Relaxed point defects in In4Sn3O12 (P-1)

Each is one defect in a periodic cell, named by the atoms that it adds and removes. Nearby atoms may have rearranged, and its site needn't be the most stable one. Unless it was free, the lattice is the bulk crystal's, which may come from another functional.

One interstitial N atom (In24NO72Sn18, charge -2, atomic moments summing to 0.8 μB), loosely relaxed in r2SCAN:
115
Lattice="-7.188 6.1931 -0.0089 2.095 2.4184 -12.0969 -11.3366 -6.1998 -0.0057" pbc="T T T"
O -10.906 3.246 -11.817
O -10.05 -2.877 -11.702
O -7.681 -1.697 -11.709
O -8.827 4.89 -11.652
O -2.584 4.959 -11.663
O -4.733 3.459 -11.626
In -12.818 4.049 -11.493
In -6.737 4.2 -11.474
In -0.58 4.234 -11.45
O -6.694 1.864 -11.183
Sn -10.705 1.266 -11.071
Sn -4.744 1.302 -10.995
Sn -5.794 7.53 -10.991
O -12.874 1.609 -10.888
O -0.714 1.627 -10.938
N -8.74 0.561 -10.743
O -4.451 -0.566 -10.194
O -5.541 5.66 -10.183
O -10.825 -0.614 -10.109
In -8.774 -1.683 -9.903
In -3.637 4.429 -9.904
In -9.821 4.463 -9.859
O -15.78 2.236 -9.712
O -3.466 2.175 -9.639
O -7.54 3.787 -9.457
O -6.374 -2.372 -9.411
O -9.952 2.384 -9.411
O -1.387 3.842 -9.392
Sn -7.835 1.738 -9.202
Sn -13.858 1.829 -9.054
Sn -1.52 1.839 -9.041
O -5.847 1.34 -8.702
O -14.355 -0.137 -8.642
O 0.399 1.36 -8.568
O -9.029 6.046 -8.602
O -7.958 -0.244 -8.425
In -5.574 -0.78 -8.269
In -6.581 5.376 -8.312
In -11.695 -0.83 -8.218
O -12.142 1.247 -8.216
O -9.838 -2.004 -7.963
O -4.701 4.179 -7.999
O -10.898 4.302 -7.886
In -4.494 2.24 -7.281
In -9.606 -3.947 -7.216
O -8.447 2.091 -7.172
In -10.625 2.289 -7.242
O -14.66 2.145 -7.148
O -2.278 2.056 -7.118
Sn -14.878 -0.716 -6.726
Sn -2.534 -0.654 -6.673
O -12.871 -1.378 -6.577
Sn -8.685 -0.723 -6.606
O -7.697 4.863 -6.594
O -5.366 6.347 -6.568
O -6.623 -1.371 -6.498
O -10.486 0.167 -6.481
O -4.358 0.245 -6.548
O -11.128 -4.003 -5.599
O -5.981 2.216 -5.62
O -3.638 3.723 -5.555
O -8.81 -2.473 -5.505
O -12.131 2.238 -5.516
Sn -7.808 3.07 -5.49
O -9.81 3.748 -5.543
Sn -6.785 -3.14 -5.421
Sn -1.623 3.054 -5.441
O -14.236 0.331 -5.086
O -8.011 0.284 -4.953
O -1.862 0.288 -4.977
In -6.874 6.321 -4.953
In -5.847 0.132 -4.917
In -12.038 0.152 -4.914
O -11.751 -1.822 -4.197
O -6.63 4.387 -4.183
O -5.648 -1.794 -4.101
In -10.959 3.211 -3.854
In -4.798 3.185 -3.868
In -9.903 -3.017 -3.798
O -16.876 0.999 -3.577
O -10.666 1.051 -3.556
O -4.472 1.065 -3.623
O -8.38 2.556 -3.563
O -7.461 -3.652 -3.515
O -2.151 2.524 -3.51
Sn -14.949 0.518 -3.149
Sn -2.586 0.566 -3.054
Sn -8.744 0.579 -3.05
O -15.092 -1.517 -2.748
O -13.005 0.261 -2.665
O -10.035 4.754 -2.676
O -8.948 -1.433 -2.626
O -0.659 0.138 -2.438
O -6.807 0.228 -2.416
In -12.757 -1.981 -2.313
In -7.652 4.137 -2.259
In -6.691 -2.007 -2.232
O -12.01 2.977 -1.959
O -5.796 2.956 -1.951
O -10.908 -3.345 -1.912
Sn -11.615 1.118 -1.302
O -9.52 1.155 -1.273
O -15.672 0.621 -1.236
O -3.421 0.87 -1.185
Sn -10.614 -5.218 -1.149
Sn -5.483 1.135 -1.108
O -11.447 -0.855 -0.952
In -3.523 -1.848 -0.614
In -15.753 -1.744 -0.639
O -13.663 -2.412 -0.478
In -9.701 -2 -0.546
O -5.417 -0.921 -0.453
O -7.605 -2.579 -0.438
O -8.618 3.808 -0.445
O -6.375 5.217 -0.438

One interstitial N atom (In24NO72Sn18, atomic moments summing to 0.8 μB), loosely relaxed in r2SCAN:
115
Lattice="-7.188 6.1931 -0.0089 2.095 2.4184 -12.0969 -11.3366 -6.1998 -0.0057" pbc="T T T"
O -8.841 4.755 -11.68
O -10.025 -2.885 -11.64
O -7.935 -1.224 -11.608
O -4.858 3.336 -11.637
O -2.651 4.805 -11.633
In -0.577 4.205 -11.45
In -5.919 -1.756 -11.389
In -6.757 4.211 -11.43
N -11.361 3.245 -11.276
Sn -4.775 1.355 -10.958
Sn -5.773 7.489 -10.992
Sn -10.935 1.215 -10.932
O -13.081 1.339 -10.861
O -0.675 1.546 -10.909
O -6.871 1.623 -10.898
O -4.486 -0.486 -10.153
O -5.459 5.651 -10.163
O -10.635 -0.597 -10.129
In -8.806 -1.805 -9.796
In -9.769 4.412 -9.83
In -3.611 4.429 -9.821
O -15.804 2.182 -9.664
O -9.582 2.165 -9.635
O -3.431 2.229 -9.643
O -6.533 -2.339 -9.376
O -1.265 3.843 -9.399
O -7.464 3.866 -9.386
Sn -13.859 1.818 -9.034
Sn -7.67 1.834 -9.004
Sn -1.498 1.838 -9.022
O -14.213 -0.161 -8.554
O -8.053 -0.147 -8.556
O -9.073 6.057 -8.596
O 0.396 1.35 -8.491
O -11.936 1.352 -8.518
O -5.77 1.355 -8.498
In -6.496 5.413 -8.252
In -11.691 -0.794 -8.224
In -5.497 -0.795 -8.241
O -10.82 4.198 -7.953
O -9.827 -2.004 -7.908
O -4.652 4.205 -7.929
In -9.586 -3.95 -7.154
In -10.587 2.247 -7.176
In -4.422 2.265 -7.16
O -14.599 2.105 -7.121
O -8.419 2.112 -7.091
O -2.253 2.105 -7.102
Sn -9.661 5.531 -6.671
Sn -14.844 -0.679 -6.644
Sn -8.657 -0.702 -6.649
O -7.656 4.873 -6.558
O -6.639 -1.356 -6.55
O -12.83 -1.334 -6.534
O -10.482 0.174 -6.477
O -4.306 0.176 -6.52
O -5.337 6.371 -6.514
O -11.114 -3.982 -5.554
O -8.762 -2.474 -5.496
O -12.106 2.211 -5.535
O -5.939 2.231 -5.549
O -9.776 3.757 -5.532
O -3.614 3.752 -5.492
Sn -13.95 3.054 -5.406
Sn -7.757 3.1 -5.421
Sn -1.602 3.078 -5.408
O -7.991 0.299 -4.979
O -1.837 0.32 -4.965
O -14.24 0.356 -4.987
In -12.05 0.135 -4.862
In -5.821 0.138 -4.913
In -6.851 6.344 -4.89
O -11.773 -1.828 -4.149
O -5.617 -1.8 -4.138
O -6.617 4.401 -4.12
In -10.916 3.253 -3.863
In -9.932 -3.004 -3.811
In -4.754 3.194 -3.797
O -4.482 1.05 -3.571
O -16.839 1.059 -3.558
O -10.65 1.05 -3.48
O -8.376 2.545 -3.51
O -2.242 2.565 -3.483
O -7.353 -3.645 -3.442
Sn -8.685 0.556 -3.072
Sn -14.95 0.578 -3.015
Sn -2.583 0.578 -3.043
O -9.001 -1.432 -2.689
O -9.944 4.764 -2.665
O -15.18 -1.426 -2.609
O -12.952 0.15 -2.647
O -6.779 0.171 -2.425
O -0.645 0.226 -2.427
In -12.818 -2.023 -2.24
In -6.604 -2.032 -2.204
In -7.649 4.188 -2.227
O -11.883 2.99 -1.988
O -10.975 -3.232 -1.907
O -5.799 2.92 -1.902
Sn -11.49 1.066 -1.421
O -9.459 0.797 -1.172
O -3.408 0.829 -1.16
Sn -10.686 -5.087 -1.098
O -15.813 0.908 -1.118
Sn -5.488 1.071 -1.086
In -15.883 -1.88 -0.596
In -9.723 -1.737 -0.635
In -10.694 4.327 -0.616
O -11.621 -0.839 -0.507
O -6.433 5.252 -0.467
O -13.752 -2.491 -0.433
O -7.667 -2.345 -0.43
O -5.389 -0.952 -0.421
O -13.249 1.385 -0.385
O -8.625 3.713 -0.437

One interstitial N atom (In24NO72Sn18, charge +2, atomic moments summing to 0.8 μB), loosely relaxed in r2SCAN:
115
Lattice="-7.188 6.1931 -0.0089 2.095 2.4184 -12.0969 -11.3366 -6.1998 -0.0057" pbc="T T T"
O -9.995 -2.987 -11.676
O -4.842 3.363 -11.668
O -11.065 3.583 -11.731
O -2.568 4.78 -11.66
O -8.796 4.884 -11.706
O -7.888 -1.279 -11.638
In -5.792 -1.782 -11.533
In -6.737 4.235 -11.485
In -0.706 3.686 -11.424
N -10.63 -0.166 -11.337
O -12.974 1.494 -11.062
Sn -4.771 1.366 -10.996
Sn -5.706 7.454 -11.047
O -6.868 1.641 -10.937
O -0.686 1.557 -10.904
Sn -10.968 1.803 -10.861
O -10.734 -0.974 -10.312
O -4.468 -0.473 -10.182
O -5.399 5.654 -10.187
In -3.593 4.406 -9.854
In -9.745 4.59 -9.88
In -8.635 -1.905 -9.815
O -15.701 2.128 -9.725
O -3.402 2.213 -9.685
O -9.515 2.396 -9.685
O -6.364 -2.391 -9.487
O -7.386 3.905 -9.425
O -1.301 3.802 -9.344
Sn -13.799 1.787 -9.093
Sn -1.495 1.821 -8.95
Sn -7.622 1.883 -9.036
O -11.781 1.339 -8.779
O -8.11 -0.108 -8.679
O -14.08 -0.173 -8.589
O -9.03 6.065 -8.551
O -5.744 1.365 -8.523
O 0.439 1.36 -8.53
In -5.455 -0.779 -8.274
In -6.454 5.42 -8.258
In -11.719 -0.828 -8.225
O -9.818 -1.984 -8.019
O -10.807 4.213 -7.998
O -4.588 4.218 -7.943
In -9.578 -3.92 -7.17
O -14.563 2.111 -7.192
In -10.577 2.278 -7.208
O -8.409 2.081 -7.135
O -2.256 2.109 -7.067
In -4.416 2.266 -7.148
Sn -14.821 -0.695 -6.653
Sn -8.669 -0.64 -6.725
Sn -9.665 5.502 -6.653
O -6.671 -1.314 -6.639
O -10.528 0.188 -6.582
O -7.638 4.851 -6.567
O -12.826 -1.345 -6.528
O -4.301 0.166 -6.528
O -5.3 6.389 -6.541
O -11.097 -3.974 -5.551
O -8.79 -2.446 -5.589
O -12.142 2.22 -5.642
O -5.937 2.225 -5.575
O -9.782 3.719 -5.56
Sn -6.78 -3.091 -5.471
O -3.607 3.751 -5.473
Sn -7.753 3.081 -5.437
Sn -1.594 3.076 -5.375
O -14.221 0.301 -4.963
O -8.037 0.306 -5.014
O -1.814 0.313 -4.983
In -12.041 0.162 -4.893
In -5.852 0.154 -4.935
In -6.831 6.33 -4.928
O -5.644 -1.8 -4.195
O -11.769 -1.787 -4.148
O -6.572 4.397 -4.129
In -10.974 3.233 -3.887
In -9.895 -3.005 -3.836
In -4.735 3.189 -3.795
O -4.48 1.05 -3.596
O -10.692 1.105 -3.552
O -7.443 -3.62 -3.544
O -16.864 1.012 -3.535
O -8.35 2.547 -3.527
O -2.206 2.558 -3.447
Sn -8.765 0.585 -3.095
Sn -2.58 0.555 -3.088
Sn -14.95 0.581 -3.034
O -9.022 -1.409 -2.7
O -9.964 4.722 -2.733
O -15.023 -1.5 -2.491
O -6.828 0.179 -2.492
O -13.006 0.259 -2.515
O -0.673 0.206 -2.421
In -12.767 -1.964 -2.258
In -6.692 -2.008 -2.283
In -7.653 4.19 -2.269
O -12.011 3.004 -1.974
O -10.952 -3.213 -1.924
O -5.793 2.905 -1.916
O -3.472 0.675 -1.22
O -9.557 0.847 -1.195
O -15.772 0.936 -1.176
Sn -5.535 1.038 -1.159
Sn -11.636 1.166 -1.241
Sn -10.669 -5.093 -1.142
In -3.521 -1.817 -0.686
In -15.909 -1.954 -0.606
In -9.758 -1.729 -0.639
O -7.675 -2.339 -0.47
O -11.68 -0.786 -0.546
O -8.617 3.756 -0.46
O -6.374 5.242 -0.527
O -5.424 -0.946 -0.448
O -13.425 -3.005 -0.331

One interstitial N atom (In24NO72Sn18, charge +4, atomic moments summing to 0.8 μB), loosely relaxed in r2SCAN:
115
Lattice="-7.188 6.1931 -0.0089 2.095 2.4184 -12.0969 -11.3366 -6.1998 -0.0057" pbc="T T T"
O -4.173 7.775 -12.063
O -10.956 3.365 -11.73
O -4.703 3.416 -11.689
O -8.787 4.79 -11.659
In -6.706 4.146 -11.551
O -10.111 -2.757 -11.512
O -7.72 -1.436 -11.511
In -12.877 4.12 -11.527
In -0.658 4.422 -11.428
O -2.596 5.481 -11.241
Sn -4.752 1.223 -11.074
Sn -10.877 1.398 -11.085
O -6.79 1.612 -10.97
O -0.838 1.551 -10.978
O -12.946 1.847 -10.996
Sn -6.001 7.594 -10.894
O -4.588 -0.637 -10.17
O -10.806 -0.379 -10.075
Sn -14.531 0.939 -10.092
O -5.083 5.921 -10.037
In -8.942 -1.699 -9.851
In -3.606 4.174 -9.882
In -9.811 4.428 -9.873
O -3.479 2.047 -9.709
O -9.627 2.227 -9.622
O -15.893 2.308 -9.517
O -1.355 3.767 -9.453
O -7.271 3.865 -9.495
Sn -7.638 1.855 -9.051
Sn -1.557 1.762 -9.048
O -13.488 3.65 -9.021
O 0.394 1.341 -8.682
O -8.023 -0.159 -8.642
O -9.009 5.992 -8.621
O -13.968 -0.204 -8.517
O -5.774 1.377 -8.451
N -13.41 2.501 -8.372
O -12.27 1.877 -8.344
In -6.43 5.403 -8.305
In -11.794 -0.848 -8.242
In -5.405 -0.69 -8.151
O -9.894 -1.957 -7.96
O -4.567 4.173 -7.968
O -10.772 4.283 -7.917
In -9.588 -3.92 -7.309
O -14.251 2.329 -7.344
O -2.251 1.977 -7.102
O -8.371 2.172 -7.135
In -4.443 2.261 -7.089
In -10.511 2.377 -7.107
Sn -14.782 -0.757 -6.672
Sn -8.679 -0.681 -6.725
O -10.557 0.255 -6.712
O -5.206 6.449 -6.672
Sn -2.425 -0.567 -6.631
O -7.583 4.937 -6.568
O -12.807 -1.441 -6.52
O -6.63 -1.256 -6.522
O -4.285 0.213 -6.412
O -11.082 -3.996 -5.669
O -8.703 -2.595 -5.67
O -5.966 2.223 -5.479
O -12.059 2.268 -5.528
O -3.6 3.685 -5.507
O -9.739 3.83 -5.501
Sn -6.675 -3.039 -5.366
Sn -1.58 2.98 -5.389
Sn -7.769 3.14 -5.416
O -14.157 0.411 -5.1
In -11.997 0.125 -4.956
O -8.119 0.282 -5.027
In -6.779 6.335 -5.001
In -5.885 0.161 -4.851
O -1.781 0.358 -4.876
O -11.72 -1.839 -4.161
O -5.567 -1.769 -4.1
O -6.667 4.414 -4.102
In -9.88 -3.041 -3.876
In -10.888 3.212 -3.818
In -4.808 3.197 -3.821
O -16.816 1.044 -3.676
O -7.368 -3.632 -3.501
O -10.732 1.018 -3.535
O -8.461 2.541 -3.512
O -4.519 1.051 -3.412
O -2.159 2.54 -3.432
Sn -8.82 0.526 -3.118
Sn -14.923 0.58 -3.15
Sn -2.544 0.604 -2.937
O -15.143 -1.435 -2.827
O -8.978 -1.486 -2.707
O -6.877 0.189 -2.56
O -9.994 4.793 -2.582
O -13.025 0.159 -2.454
In -12.711 -2.024 -2.262
In -6.634 -2.041 -2.252
In -7.735 4.124 -2.227
O -0.654 0.115 -2.146
O -10.893 -3.307 -1.852
O -11.95 2.922 -1.945
O -5.807 3.014 -1.83
Sn -5.534 1.044 -1.327
O -15.8 0.725 -1.236
O -9.537 0.823 -1.217
Sn -11.625 1.061 -1.212
O -3.508 1.065 -1.053
Sn -10.667 -5.115 -0.95
In -15.796 -1.676 -0.847
In -9.647 -1.883 -0.649
O -5.447 -0.958 -0.576
In -10.746 4.254 -0.613
O -7.608 -2.533 -0.474
O -13.761 -2.342 -0.479
O -11.498 -0.936 -0.478
O -8.572 3.742 -0.332
